Relaxed point defects in TaC8Zr8Bi2Na (P3m1)

Each is one defect in a periodic cell, named by the atoms that it adds and removes. Nearby atoms may have rearranged, and its site needn't be the most stable one. Unless it was free, the lattice is the bulk crystal's, which may come from another functional.

One interstitial He atom (Bi8C32HeNa4Ta4Zr32), relaxed in r2SCAN with the lattice free:
81
Lattice="3.3514 5.8048 0 3.3514 -5.8048 0 0 0 -31.4338" pbc="T T T"
Ta 1.676 -2.902 -31.417
Ta 0 0 -31.417
Ta 3.351 0 -31.417
Ta 1.676 2.902 -31.417
C 3.351 -3.87 -30.199
C 1.676 -0.967 -30.199
C 5.027 -0.967 -30.199
C 3.351 1.935 -30.199
Zr 3.352 -1.935 -28.79
Zr 1.676 0.967 -28.79
Zr 5.027 0.967 -28.79
Zr 3.351 3.87 -28.79
C 1.676 -2.902 -27.47
C 0 0 -27.47
C 3.351 0 -27.47
C 1.676 2.902 -27.47
Zr 3.351 -3.87 -26.106
Zr 1.676 -0.968 -26.106
Zr 5.027 -0.967 -26.106
Zr 3.352 1.935 -26.106
C 3.351 -1.935 -24.741
C 1.676 0.967 -24.74
C 5.027 0.968 -24.741
C 3.351 3.87 -24.741
Zr 1.676 -2.902 -23.441
Zr 0 0 -23.442
Zr 3.352 0 -23.442
Zr 1.676 2.903 -23.442
C 3.351 -3.87 -21.974
C 1.676 -0.968 -21.974
C 5.027 -0.967 -21.977
C 3.352 1.935 -21.974
Zr 3.354 -1.934 -20.808
Zr 1.676 0.967 -20.807
Zr 5.027 0.965 -20.808
Zr 3.349 3.871 -20.808
Bi 1.676 -2.902 -18.358
Bi 5.027 -2.899 -18.35
Bi 3.354 -0.002 -18.35
Bi 6.7 -0.002 -18.35
He 1.676 0.967 -15.774
Na 3.254 -3.814 -15.677
Na 1.676 -1.08 -15.677
Na 5.027 -0.967 -15.688
Na 3.449 1.991 -15.677
Bi 5.027 -2.901 -13.05
Bi 3.353 -0.001 -13.05
Bi 6.701 -0.001 -13.05
Bi 1.676 -2.902 -13.033
Zr 3.354 -3.871 -10.589
Zr 1.676 -0.964 -10.589
Zr 5.027 -0.967 -10.602
Zr 3.349 1.933 -10.589
C 3.349 -1.936 -9.426
C 1.676 0.967 -9.419
C 5.027 0.97 -9.426
C 3.353 3.869 -9.426
Zr 1.676 -2.902 -7.957
Zr 3.352 -0.001 -7.959
Zr 1.676 2.903 -7.959
Zr 3.35 5.804 -7.959
C 3.351 -3.87 -6.659
C 1.676 -0.968 -6.659
C 5.027 -0.967 -6.661
C 3.352 1.935 -6.659
Zr 3.351 -1.935 -5.293
Zr 1.676 0.967 -5.294
Zr 5.027 0.968 -5.293
Zr 3.352 3.87 -5.293
C 1.676 -2.902 -3.93
C 0 0 -3.93
C 3.352 0 -3.93
C 1.676 2.903 -3.93
Zr 3.352 -3.87 -2.61
Zr 1.676 -0.967 -2.61
Zr 5.027 -0.967 -2.61
Zr 3.351 1.935 -2.61
C 3.351 -1.935 -1.201
C 1.676 0.967 -1.201
C 5.027 0.968 -1.201
C 3.352 3.87 -1.201
